Relaxed structures from a DFT study of B at the Σ9 (221)[1-10] symmetric tilt grain boundary in fcc Cu

They can include metastable forms and reference structures, such as a clean host or a free molecule. Learned potentials proposed many of the starting structures, and made any amorphous part.

A periodic cell (BCu160), relaxed in r2SCAN with the first 24 atoms held:
161
Lattice="5.0567 7.5851 0 -5.0567 7.5851 0 0 0 24.3459" pbc="T T T"
Cu 0 0.867 0.545
Cu -2.528 8.452 0.545
Cu 0 8.452 0.545
Cu 2.528 8.452 0.545
Cu -1.264 2.915 1.049
Cu 1.264 2.915 1.049
Cu -1.264 10.5 1.049
Cu 1.264 10.5 1.049
Cu -2.529 5.087 1.557
Cu 0 5.087 1.557
Cu 2.529 5.087 1.557
Cu 0 12.672 1.557
Cu -3.793 8.88 22.789
Cu -1.264 8.88 22.789
Cu 1.264 8.88 22.789
Cu 3.793 8.88 22.789
Cu -2.529 6.708 23.297
Cu 0 6.707 23.297
Cu 2.529 6.708 23.297
Cu 0 14.293 23.297
Cu -1.264 4.66 23.801
Cu 1.264 4.66 23.801
Cu -1.264 12.245 23.801
Cu 1.264 12.245 23.801
Cu -3.79 7.139 2.21
Cu -1.261 7.141 2.21
Cu 1.267 7.141 2.211
Cu 3.796 7.139 2.21
Cu 0.006 1.669 2.846
Cu -2.523 9.257 2.855
Cu 0.007 9.258 2.858
Cu 2.536 9.258 2.855
Cu -1.257 3.806 3.377
Cu 1.272 3.805 3.377
Cu -1.257 11.39 3.383
Cu 1.271 11.39 3.383
Cu -2.522 5.9 3.978
Cu 0.008 5.901 3.977
Cu 2.538 5.899 3.978
Cu 0.008 13.481 3.981
Cu -3.784 7.987 4.608
Cu -1.254 7.992 4.613
Cu 1.276 7.992 4.613
Cu 3.805 7.987 4.608
Cu 0.014 2.52 5.166
Cu -2.517 10.113 5.185
Cu 0.013 10.115 5.193
Cu 2.543 10.113 5.186
Cu -1.252 4.641 5.749
Cu 1.28 4.639 5.748
Cu -1.251 12.223 5.766
Cu 1.279 12.224 5.767
Cu -2.516 6.732 6.382
Cu 0.016 6.735 6.38
Cu 2.549 6.732 6.382
Cu 0.017 14.312 6.386
Cu -3.772 8.823 6.97
Cu -1.247 8.83 6.983
Cu 1.282 8.83 6.984
Cu 3.808 8.823 6.97
Cu 0.017 3.357 7.492
Cu -2.513 10.955 7.537
Cu 2.549 10.956 7.539
Cu 0.018 10.962 7.552
Cu -1.254 5.481 8.131
Cu 1.295 5.481 8.13
Cu -1.239 13.065 8.165
Cu 1.28 13.066 8.166
Cu -5.035 7.564 8.782
Cu -2.497 7.552 8.802
Cu 0.022 7.552 8.796
Cu 2.542 7.551 8.801
Cu -1.245 2.093 9.298
Cu 1.294 2.092 9.298
Cu -1.235 9.684 9.317
Cu 1.285 9.684 9.318
Cu 0.026 4.198 9.786
Cu -2.533 4.227 9.9
Cu 2.586 4.225 9.898
Cu 0.027 11.825 9.946
Cu -1.242 6.242 10.628
Cu 1.296 6.239 10.628
Cu -3.772 6.304 10.61
Cu 3.824 6.302 10.61
Cu 0.034 0.909 11.144
Cu -2.508 8.481 11.147
Cu 0.033 8.454 11.15
Cu 2.575 8.479 11.146
Cu -1.233 3.012 11.599
Cu 1.291 3.014 11.601
Cu -1.231 10.518 11.621
Cu 1.292 10.518 11.621
B 0.025 4.829 11.698
Cu -2.532 6.719 12.73
Cu 0.018 6.692 12.748
Cu 2.566 6.716 12.73
Cu 0.016 14.301 12.717
Cu -1.235 12.242 13.242
Cu 1.272 12.244 13.24
Cu -1.276 4.662 13.32
Cu 1.313 4.661 13.325
Cu 0.022 2.471 13.734
Cu -2.505 10.057 13.72
Cu 0.022 10.052 13.719
Cu 2.55 10.06 13.72
Cu -3.776 8.02 14.405
Cu -1.244 8.014 14.403
Cu 1.281 8.015 14.403
Cu 3.812 8.021 14.403
Cu 0.016 13.493 15.043
Cu -2.523 5.91 15.065
Cu 0.017 5.911 15.095
Cu 2.557 5.91 15.066
Cu -1.252 3.755 15.599
Cu 1.285 3.754 15.601
Cu -1.251 11.344 15.558
Cu 1.281 11.344 15.557
Cu 0.014 1.673 16.177
Cu -2.513 9.255 16.173
Cu 0.015 9.261 16.168
Cu 2.543 9.257 16.172
Cu -3.783 7.171 16.813
Cu -1.254 7.175 16.819
Cu 1.281 7.176 16.818
Cu 3.809 7.172 16.813
Cu -2.518 5.04 17.382
Cu 0.012 5.038 17.395
Cu 2.542 5.04 17.383
Cu 0.012 12.623 17.365
Cu -1.252 2.928 17.969
Cu 1.276 2.927 17.969
Cu -1.255 10.517 17.951
Cu 1.277 10.517 17.951
Cu 0.01 0.846 18.589
Cu -2.52 8.432 18.586
Cu 0.01 8.436 18.584
Cu 2.539 8.433 18.586
Cu -3.785 6.321 19.164
Cu -1.256 6.324 19.168
Cu 1.274 6.324 19.168
Cu 3.803 6.322 19.164
Cu -2.521 4.194 19.735
Cu 0.008 4.196 19.741
Cu 2.536 4.194 19.735
Cu 0.008 11.779 19.728
Cu -1.259 2.105 20.371
Cu 1.27 2.104 20.371
Cu -1.259 9.691 20.364
Cu 1.27 9.692 20.364
Cu 0.005 0.012 20.967
Cu -2.524 7.599 20.967
Cu 0.005 7.6 20.967
Cu 2.534 7.599 20.967
Cu -1.261 5.465 21.493
Cu 1.27 5.465 21.493
Cu -1.259 13.048 21.49
Cu 1.268 13.048 21.49
Cu 0.002 3.348 22.137
Cu -2.526 10.933 22.135
Cu 0.002 10.932 22.133
Cu 2.529 10.933 22.136

A periodic cell (BCu159), relaxed in r2SCAN with the first 24 atoms held:
160
Lattice="5.0567 7.5851 0 -5.0567 7.5851 0 0 0 24.3459" pbc="T T T"
Cu 0 0.867 0.545
Cu -2.528 8.452 0.545
Cu 0 8.452 0.545
Cu 2.528 8.452 0.545
Cu -1.264 2.915 1.049
Cu 1.264 2.915 1.049
Cu -1.264 10.5 1.049
Cu 1.264 10.5 1.049
Cu -2.529 5.087 1.557
Cu 0 5.087 1.557
Cu 2.529 5.087 1.557
Cu 0 12.672 1.557
Cu -3.793 8.88 22.789
Cu -1.264 8.88 22.789
Cu 1.264 8.88 22.789
Cu 3.793 8.88 22.789
Cu -2.529 6.708 23.297
Cu 0 6.707 23.297
Cu 2.529 6.708 23.297
Cu 0 14.293 23.297
Cu -1.264 4.66 23.801
Cu 1.264 4.66 23.801
Cu -1.264 12.245 23.801
Cu 1.264 12.245 23.801
Cu -3.79 7.145 2.229
Cu -1.262 7.147 2.233
Cu 1.267 7.145 2.228
Cu 3.795 7.144 2.228
Cu 0.007 1.68 2.866
Cu -2.521 9.266 2.873
Cu 0.007 9.265 2.872
Cu 2.535 9.265 2.865
Cu -1.258 3.82 3.391
Cu 1.272 3.819 3.395
Cu -1.258 11.401 3.399
Cu 1.269 11.403 3.395
Cu -2.523 5.91 4.007
Cu 0.008 5.911 4.006
Cu 2.536 5.907 4.006
Cu 0.007 13.492 4.007
Cu -3.782 8.004 4.637
Cu 1.277 8.003 4.636
Cu 3.804 8.003 4.633
Cu -1.253 8.007 4.653
Cu 0.013 2.553 5.201
Cu -2.514 10.136 5.219
Cu 0.011 10.135 5.219
Cu 2.54 10.138 5.2
Cu -1.252 4.663 5.788
Cu 1.28 4.657 5.801
Cu -1.251 12.237 5.806
Cu 1.273 12.241 5.803
Cu -2.518 6.749 6.43
Cu 2.547 6.743 6.421
Cu 0.021 6.752 6.428
Cu 0.013 14.328 6.423
Cu -3.775 8.861 6.997
Cu -1.247 8.87 7.039
Cu 1.281 8.861 6.995
Cu 3.811 8.863 6.99
Cu 0.017 3.406 7.57
Cu -2.507 10.986 7.613
Cu 0.012 10.983 7.616
Cu 2.548 10.99 7.57
Cu -1.243 5.506 8.197
Cu 1.301 5.488 8.224
Cu -1.242 13.064 8.229
Cu 1.267 13.068 8.227
Cu -5.034 7.595 8.797
Cu -2.508 7.605 8.826
Cu 0.024 7.607 8.826
Cu 2.553 7.595 8.795
Cu -1.239 2.132 9.332
Cu 1.273 2.134 9.33
Cu 1.303 9.718 9.33
Cu -1.243 9.746 9.438
Cu -2.5 4.268 9.966
Cu 0.03 4.27 9.967
Cu 2.595 4.246 10.097
Cu -0.015 11.821 10.115
Cu -3.758 6.33 10.614
Cu -1.236 6.336 10.613
Cu 1.283 6.341 10.613
Cu 3.82 6.355 10.598
Cu 0.049 0.889 11.171
Cu -2.463 8.538 11.236
Cu 2.555 8.474 11.169
Cu 0 8.553 11.239
Cu -1.222 2.938 11.626
Cu 1.287 2.953 11.622
B -1.251 10.286 11.551
Cu 1.333 10.538 11.622
Cu -1.254 12.056 12.571
Cu -2.52 6.673 12.708
Cu 0.023 6.678 12.706
Cu 2.563 6.659 12.708
Cu -0.004 14.244 12.708
Cu -1.249 4.649 13.239
Cu 1.29 4.651 13.242
Cu 1.266 12.234 13.239
Cu -2.463 10.022 13.579
Cu -0.023 10.02 13.558
Cu 0.03 2.474 13.721
Cu 2.547 10.059 13.722
Cu -3.779 8.006 14.354
Cu -1.247 7.98 14.376
Cu 1.285 8.008 14.354
Cu 3.811 8.003 14.371
Cu -2.522 5.884 15.032
Cu 0.023 5.886 15.032
Cu 2.564 5.872 14.993
Cu -0.006 13.455 14.991
Cu -1.248 11.332 15.406
Cu 1.293 3.737 15.531
Cu 1.267 11.319 15.526
Cu -1.248 3.749 15.558
Cu 0.014 1.658 16.146
Cu 2.544 9.243 16.147
Cu -2.511 9.255 16.106
Cu 0.011 9.255 16.104
Cu -3.787 7.157 16.767
Cu -1.253 7.161 16.78
Cu 1.282 7.159 16.768
Cu 3.805 7.151 16.77
Cu 2.546 5.02 17.32
Cu 0.006 12.603 17.318
Cu -2.521 5.028 17.353
Cu 0.015 5.028 17.355
Cu -1.253 2.92 17.938
Cu 1.276 2.919 17.925
Cu -1.253 10.51 17.891
Cu 1.275 10.503 17.923
Cu -2.522 8.426 18.546
Cu 0.01 8.426 18.545
Cu 0.007 0.835 18.559
Cu 2.539 8.419 18.56
Cu -3.788 6.314 19.134
Cu -1.256 6.318 19.143
Cu 1.276 6.315 19.136
Cu 3.801 6.31 19.132
Cu -2.522 4.189 19.715
Cu 0.008 4.189 19.715
Cu 2.538 4.188 19.698
Cu 0.006 11.772 19.697
Cu -1.259 2.098 20.35
Cu 1.269 2.099 20.345
Cu -1.26 9.685 20.332
Cu 1.27 9.684 20.345
Cu -2.524 7.597 20.949
Cu 0.006 7.597 20.949
Cu 0.004 0.008 20.952
Cu 2.534 7.593 20.953
Cu -1.26 5.463 21.48
Cu 1.269 5.461 21.477
Cu -1.26 13.044 21.474
Cu 1.267 13.046 21.476
Cu 0.002 3.346 22.123
Cu -2.526 10.932 22.114
Cu 0.001 10.932 22.113
Cu 2.53 10.931 22.122

A periodic cell (BCu160), relaxed in r2SCAN with the first 24 atoms held:
161
Lattice="5.0567 7.5851 0 -5.0567 7.5851 0 0 0 24.3459" pbc="T T T"
Cu 0 0.867 0.545
Cu -2.528 8.452 0.545
Cu 0 8.452 0.545
Cu 2.528 8.452 0.545
Cu -1.264 2.915 1.049
Cu 1.264 2.915 1.049
Cu -1.264 10.5 1.049
Cu 1.264 10.5 1.049
Cu -2.529 5.087 1.557
Cu 0 5.087 1.557
Cu 2.529 5.087 1.557
Cu 0 12.672 1.557
Cu -3.793 8.88 22.789
Cu -1.264 8.88 22.789
Cu 1.264 8.88 22.789
Cu 3.793 8.88 22.789
Cu -2.529 6.708 23.297
Cu 0 6.707 23.297
Cu 2.529 6.708 23.297
Cu 0 14.293 23.297
Cu -1.264 4.66 23.801
Cu 1.264 4.66 23.801
Cu -1.264 12.245 23.801
Cu 1.264 12.245 23.801
Cu -3.802 7.141 2.207
Cu -1.275 7.14 2.212
Cu 1.253 7.137 2.212
Cu 3.781 7.141 2.213
Cu -0.019 1.676 2.852
Cu -2.544 9.26 2.854
Cu -0.017 9.255 2.853
Cu 2.509 9.256 2.851
Cu -1.29 3.805 3.383
Cu 1.238 3.808 3.386
Cu -1.289 11.389 3.38
Cu 1.24 11.385 3.377
Cu -2.56 5.897 3.98
Cu -0.034 5.897 3.987
Cu 2.498 5.897 3.984
Cu -0.03 13.475 3.962
Cu -3.828 7.993 4.594
Cu -1.301 7.992 4.614
Cu 1.225 7.987 4.61
Cu 3.754 7.996 4.607
Cu -0.048 2.532 5.19
Cu -2.569 10.122 5.186
Cu -0.046 10.112 5.184
Cu 2.486 10.105 5.182
Cu 1.218 12.205 5.748
Cu -1.317 4.632 5.771
Cu 1.206 4.638 5.776
Cu -1.318 12.22 5.763
Cu -0.059 14.302 6.325
Cu -2.587 6.734 6.374
Cu -0.06 6.735 6.393
Cu 2.467 6.735 6.382
Cu -3.838 8.842 6.941
Cu -1.323 8.84 6.986
Cu 1.192 8.832 6.973
Cu 3.727 8.832 6.992
Cu 2.477 10.907 7.54
Cu -0.079 10.961 7.543
Cu -0.082 3.345 7.57
Cu -2.607 10.969 7.558
Cu -1.339 5.474 8.145
Cu 1.182 13.037 8.093
Cu 1.175 5.478 8.167
Cu -1.37 13.08 8.153
Cu 5.02 7.533 8.642
Cu -2.562 7.556 8.778
Cu -0.075 7.57 8.814
Cu 2.42 7.586 8.778
Cu 1.193 2.074 9.308
Cu -1.367 9.715 9.329
Cu 1.144 9.698 9.317
Cu -1.284 1.952 9.555
Cu -2.664 4.198 9.797
Cu -0.103 4.213 9.9
Cu -0.17 11.886 9.909
Cu 2.402 4.26 9.958
Cu -3.767 6.223 10.521
B 0.318 0.535 10.555
Cu -1.274 6.212 10.605
Cu 1.248 6.279 10.596
Cu 3.824 6.541 10.564
Cu -2.784 8.424 11.206
Cu -0.324 8.46 11.195
Cu 2.089 8.505 11.252
Cu 0.95 2.842 11.617
Cu -1.615 3.272 11.631
Cu -1.528 10.544 11.623
Cu 0.968 10.632 11.582
Cu 4.285 8.704 12.134
Cu 0.281 14.262 12.644
Cu -2.28 6.688 12.73
Cu 0.231 6.727 12.722
Cu 2.743 6.705 12.721
Cu 1.531 4.622 13.133
Cu -0.99 12.229 13.193
Cu 1.552 12.217 13.229
Cu -0.974 4.69 13.328
Cu 0.091 10.039 13.737
Cu 2.64 10.025 13.744
Cu -2.44 10.059 13.772
Cu 0.116 2.55 13.887
Cu -3.653 8.007 14.393
Cu -1.119 8.006 14.408
Cu 1.421 8.004 14.418
Cu 3.953 7.981 14.463
Cu 2.687 5.87 15.023
Cu 0.161 13.47 15.008
Cu -2.38 5.902 15.056
Cu 0.179 5.912 15.062
Cu -1.164 3.781 15.625
Cu 1.389 3.787 15.587
Cu -1.143 11.342 15.556
Cu 1.382 11.334 15.558
Cu 0.119 1.673 16.217
Cu -2.417 9.254 16.176
Cu 0.119 9.251 16.171
Cu 2.65 9.256 16.192
Cu -3.689 7.162 16.798
Cu -1.153 7.166 16.81
Cu 1.388 7.165 16.81
Cu 3.904 7.15 16.812
Cu -2.444 5.045 17.387
Cu 0.097 5.047 17.392
Cu 2.629 5.039 17.377
Cu 0.095 12.619 17.359
Cu -1.179 2.935 17.98
Cu 1.354 2.937 17.968
Cu -1.177 10.514 17.951
Cu 1.35 10.516 17.956
Cu 0.078 0.84 18.591
Cu -2.452 8.428 18.58
Cu 0.08 8.43 18.581
Cu 2.61 8.429 18.59
Cu -3.728 6.322 19.162
Cu -1.196 6.324 19.168
Cu 1.336 6.324 19.167
Cu 3.863 6.319 19.166
Cu -2.474 4.196 19.738
Cu 0.058 4.198 19.742
Cu 2.588 4.197 19.735
Cu 0.056 11.78 19.727
Cu -1.218 2.105 20.371
Cu 1.31 2.105 20.366
Cu -1.218 9.69 20.361
Cu 1.31 9.691 20.364
Cu -5.019 7.599 20.97
Cu -2.491 7.599 20.966
Cu 0.038 7.6 20.967
Cu 2.567 7.598 20.969
Cu -1.236 5.465 21.493
Cu 1.294 5.465 21.492
Cu -1.234 13.049 21.492
Cu 1.292 13.049 21.49
Cu 0.016 3.348 22.137
Cu -2.512 10.932 22.134
Cu 0.016 10.933 22.132
Cu 2.544 10.933 22.136

A periodic cell (BCu159), relaxed in r2SCAN with the first 24 atoms held:
160
Lattice="5.0567 7.5851 0 -5.0567 7.5851 0 0 0 24.3459" pbc="T T T"
Cu 0 0.867 0.545
Cu -2.528 8.452 0.545
Cu 0 8.452 0.545
Cu 2.528 8.452 0.545
Cu -1.264 2.915 1.049
Cu 1.264 2.915 1.049
Cu -1.264 10.5 1.049
Cu 1.264 10.5 1.049
Cu -2.529 5.087 1.557
Cu 0 5.087 1.557
Cu 2.529 5.087 1.557
Cu 0 12.672 1.557
Cu -3.793 8.88 22.789
Cu -1.264 8.88 22.789
Cu 1.264 8.88 22.789
Cu 3.793 8.88 22.789
Cu -2.529 6.708 23.297
Cu 0 6.707 23.297
Cu 2.529 6.708 23.297
Cu 0 14.293 23.297
Cu -1.264 4.66 23.801
Cu 1.264 4.66 23.801
Cu -1.264 12.245 23.801
Cu 1.264 12.245 23.801
Cu -3.793 7.134 2.226
Cu -1.265 7.131 2.223
Cu 1.263 7.13 2.223
Cu 3.79 7.131 2.22
Cu -0.001 1.658 2.866
Cu -2.53 9.243 2.865
Cu -0.001 9.241 2.863
Cu 2.528 9.241 2.861
Cu -1.266 3.785 3.392
Cu 1.26 3.787 3.394
Cu -1.269 11.371 3.392
Cu 1.261 11.37 3.388
Cu -2.531 5.867 3.994
Cu -0.005 5.868 4
Cu 2.523 5.871 4.003
Cu -0.005 13.455 3.989
Cu -3.794 7.961 4.634
Cu -1.269 7.955 4.623
Cu 1.261 7.957 4.629
Cu 3.787 7.957 4.623
Cu 0 2.497 5.21
Cu -2.536 10.084 5.208
Cu -0.006 10.082 5.197
Cu 2.523 10.083 5.193
Cu -1.265 4.586 5.794
Cu 1.257 4.593 5.799
Cu -1.279 12.178 5.791
Cu 1.253 12.177 5.779
Cu -2.534 6.666 6.405
Cu -0.008 6.674 6.407
Cu 2.522 6.682 6.424
Cu -0.007 14.252 6.387
Cu -3.794 8.786 7.012
Cu -1.267 8.785 6.973
Cu 1.264 8.793 6.989
Cu 3.783 8.796 6.972
Cu 0.013 3.3 7.614
Cu -2.555 10.886 7.601
Cu -0.027 10.904 7.57
Cu 2.503 10.918 7.56
Cu -1.262 5.376 8.209
Cu 1.256 5.399 8.208
Cu -1.291 12.967 8.21
Cu 1.253 12.977 8.208
Cu -0.031 15.054 8.709
Cu -2.517 7.482 8.768
Cu 0.023 7.499 8.764
Cu 2.539 7.516 8.82
Cu -1.328 2.099 9.295
Cu -1.305 9.605 9.329
Cu 1.218 9.652 9.333
Cu 1.261 1.939 9.502
Cu 0.013 4.122 10.046
Cu 2.466 4.106 10.009
Cu -2.549 4.176 10.039
Cu -0.03 11.73 9.999
Cu -1.249 6.212 10.602
Cu 1.265 6.218 10.589
Cu -3.78 6.328 10.601
Cu 3.759 6.092 10.653
B -2.283 8.224 10.722
Cu -0.362 0.676 10.94
Cu -0.151 8.373 11.13
Cu 2.325 8.416 11.166
Cu -1.21 2.798 11.669
Cu -1.432 10.324 11.672
Cu 1.173 10.454 11.671
Cu -3.597 9.263 12.004
Cu 1.354 4.331 12.37
Cu -2.4 7.088 12.541
Cu 0.167 6.66 12.723
Cu 2.598 6.657 12.716
Cu 0.084 14.406 12.713
Cu -1.211 4.756 13.067
Cu -1.139 12.262 13.08
Cu 1.388 12.39 13.064
Cu 2.56 10.197 13.739
Cu 0.045 2.656 13.781
Cu 0.049 10.188 13.782
Cu -2.461 10.259 13.887
Cu 1.338 8.086 14.344
Cu 3.835 8.109 14.345
Cu -3.732 8.147 14.377
Cu -1.164 8.103 14.378
Cu -2.47 6.016 14.894
Cu 0.058 5.936 14.991
Cu 2.574 5.921 14.98
Cu 0.051 13.555 14.976
Cu -1.233 3.877 15.527
Cu 1.319 11.47 15.522
Cu 1.297 3.865 15.58
Cu -1.196 11.459 15.583
Cu 2.571 9.342 16.137
Cu 0.037 1.754 16.155
Cu -2.473 9.332 16.189
Cu 0.058 9.337 16.158
Cu -3.752 7.23 16.749
Cu 1.306 7.221 16.747
Cu 3.83 7.23 16.747
Cu -1.225 7.223 16.755
Cu -2.493 5.122 17.32
Cu 0.031 5.107 17.354
Cu 2.566 5.109 17.357
Cu 0.044 12.704 17.353
Cu -1.235 2.997 17.928
Cu 1.301 10.587 17.925
Cu 1.297 2.988 17.952
Cu -1.224 10.58 17.953
Cu 0.026 0.89 18.549
Cu 2.554 8.479 18.541
Cu -2.499 8.471 18.561
Cu 0.031 8.475 18.55
Cu -3.764 6.372 19.14
Cu -1.238 6.368 19.139
Cu 1.291 6.37 19.14
Cu 3.819 6.374 19.14
Cu -2.505 4.24 19.705
Cu 0.021 4.236 19.716
Cu 2.55 4.238 19.721
Cu 0.025 11.826 19.717
Cu -1.249 2.136 20.339
Cu 1.279 2.132 20.348
Cu -1.247 9.719 20.349
Cu 1.281 9.723 20.339
Cu 2.542 7.628 20.95
Cu 0.014 0.041 20.953
Cu -2.513 7.625 20.956
Cu 0.016 7.626 20.952
Cu -1.253 5.484 21.48
Cu 1.275 5.487 21.482
Cu -1.252 13.073 21.481
Cu 1.276 13.071 21.48
Cu 0.005 3.36 22.12
Cu -2.523 10.945 22.122
Cu 0.006 10.944 22.121
Cu 2.535 10.945 22.117

A periodic cell (BCu160), relaxed in r2SCAN with the first 24 atoms held:
161
Lattice="5.0567 7.5851 0 -5.0567 7.5851 0 0 0 24.3459" pbc="T T T"
Cu 0 0.867 0.545
Cu -2.528 8.452 0.545
Cu 0 8.452 0.545
Cu 2.528 8.452 0.545
Cu -1.264 2.915 1.049
Cu 1.264 2.915 1.049
Cu -1.264 10.5 1.049
Cu 1.264 10.5 1.049
Cu -2.529 5.087 1.557
Cu 0 5.087 1.557
Cu 2.529 5.087 1.557
Cu 0 12.672 1.557
Cu -3.793 8.88 22.789
Cu -1.264 8.88 22.789
Cu 1.264 8.88 22.789
Cu 3.793 8.88 22.789
Cu -2.529 6.708 23.297
Cu 0 6.707 23.297
Cu 2.529 6.708 23.297
Cu 0 14.293 23.297
Cu -1.264 4.66 23.801
Cu 1.264 4.66 23.801
Cu -1.264 12.245 23.801
Cu 1.264 12.245 23.801
Cu -3.785 7.138 2.215
Cu -1.259 7.142 2.214
Cu 1.27 7.143 2.212
Cu 3.801 7.14 2.212
Cu 0.016 1.667 2.841
Cu -2.517 9.258 2.858
Cu 0.012 9.26 2.859
Cu 2.544 9.258 2.859
Cu -1.249 3.814 3.375
Cu 1.281 3.814 3.369
Cu -1.249 11.397 3.382
Cu 1.28 11.395 3.384
Cu -2.51 5.9 3.99
Cu 0.016 5.909 3.98
Cu 2.551 5.908 3.979
Cu 0.019 13.484 3.988
Cu -3.765 7.981 4.616
Cu -1.244 7.994 4.621
Cu 1.287 7.997 4.616
Cu 3.824 7.992 4.614
Cu 0.031 2.529 5.14
Cu -2.507 10.13 5.182
Cu 0.027 10.131 5.186
Cu 2.563 10.128 5.186
Cu 1.303 4.662 5.738
Cu -1.237 4.65 5.764
Cu -1.235 12.234 5.776
Cu 1.294 12.23 5.779
Cu -2.478 6.709 6.417
Cu 0.028 6.735 6.399
Cu 2.574 6.747 6.385
Cu 0.04 14.306 6.405
Cu -3.753 8.83 6.949
Cu -1.236 8.862 6.964
Cu 1.303 8.863 6.965
Cu 3.837 8.86 6.968
Cu 0.05 3.359 7.435
Cu -2.484 10.975 7.548
Cu 0.034 10.975 7.561
Cu 2.558 10.979 7.558
Cu 1.322 5.504 8.152
Cu 1.329 13.044 8.214
Cu -1.227 13.057 8.201
Cu -1.145 5.401 8.281
Cu -2.506 7.586 8.739
Cu 0.035 7.641 8.743
Cu 2.6 7.628 8.738
Cu -5.024 7.58 8.76
Cu 1.299 2.118 9.306
Cu -1.152 2.269 9.349
B 0.347 4.028 9.297
Cu -1.238 9.722 9.326
Cu 1.327 9.744 9.325
Cu 2.427 4.242 10.009
Cu 0.015 11.81 9.979
Cu -2.452 4.269 10.086
Cu 1.296 6.423 10.503
Cu -1.304 6.48 10.538
Cu -3.794 6.296 10.596
Cu 3.801 6.265 10.594
Cu 0.004 0.812 11.085
Cu -0.067 4.605 11.148
Cu 2.545 8.431 11.06
Cu -2.515 8.459 11.121
Cu 0.024 8.495 11.156
Cu -1.268 10.517 11.645
Cu 1.283 2.777 11.712
Cu 1.276 10.493 11.666
Cu -1.32 2.73 11.778
Cu -2.539 6.675 12.706
Cu -0.013 6.657 12.69
Cu 2.506 6.69 12.688
Cu -0.015 14.275 12.715
Cu -1.304 4.618 13.294
Cu 1.272 4.623 13.276
Cu -1.275 12.244 13.251
Cu 1.237 12.237 13.26
Cu -0.015 10.063 13.748
Cu 0 2.488 13.821
Cu -2.514 10.064 13.782
Cu 2.483 10.074 13.83
Cu -3.797 8.003 14.389
Cu -1.269 7.992 14.383
Cu 1.244 7.994 14.382
Cu 3.773 8.009 14.385
Cu -0.011 5.892 15.048
Cu 2.518 5.904 15.041
Cu -0.015 13.495 15.048
Cu -2.544 5.899 15.054
Cu -1.278 3.763 15.621
Cu 1.262 3.764 15.61
Cu -1.272 11.353 15.581
Cu 1.246 11.357 15.595
Cu -0.01 1.658 16.187
Cu -2.535 9.245 16.176
Cu 2.516 9.243 16.189
Cu -0.01 9.25 16.166
Cu -3.804 7.164 16.81
Cu -1.273 7.163 16.803
Cu 1.253 7.163 16.803
Cu 3.781 7.164 16.808
Cu -2.54 5.043 17.392
Cu -0.008 5.042 17.388
Cu 2.523 5.042 17.384
Cu -0.01 12.628 17.382
Cu -1.271 2.926 17.974
Cu 1.258 2.927 17.968
Cu -1.271 10.514 17.956
Cu 1.256 10.514 17.962
Cu -0.008 0.842 18.589
Cu -2.535 8.427 18.582
Cu -0.007 8.428 18.578
Cu 2.52 8.426 18.587
Cu -3.799 6.323 19.169
Cu -1.27 6.324 19.167
Cu 1.259 6.322 19.165
Cu 3.788 6.322 19.169
Cu -2.533 4.195 19.74
Cu -0.004 4.196 19.739
Cu 2.525 4.194 19.736
Cu -0.004 11.779 19.735
Cu -1.27 2.103 20.37
Cu 1.26 2.103 20.367
Cu -1.268 9.688 20.362
Cu 1.259 9.688 20.364
Cu -0.003 0.013 20.97
Cu -2.531 7.599 20.967
Cu -0.003 7.598 20.965
Cu 2.525 7.598 20.968
Cu -1.266 5.465 21.493
Cu 1.263 5.464 21.492
Cu -1.266 13.048 21.492
Cu 1.262 13.049 21.492
Cu -0.002 3.347 22.136
Cu -2.53 10.932 22.134
Cu -0.002 10.931 22.135
Cu 2.526 10.931 22.136
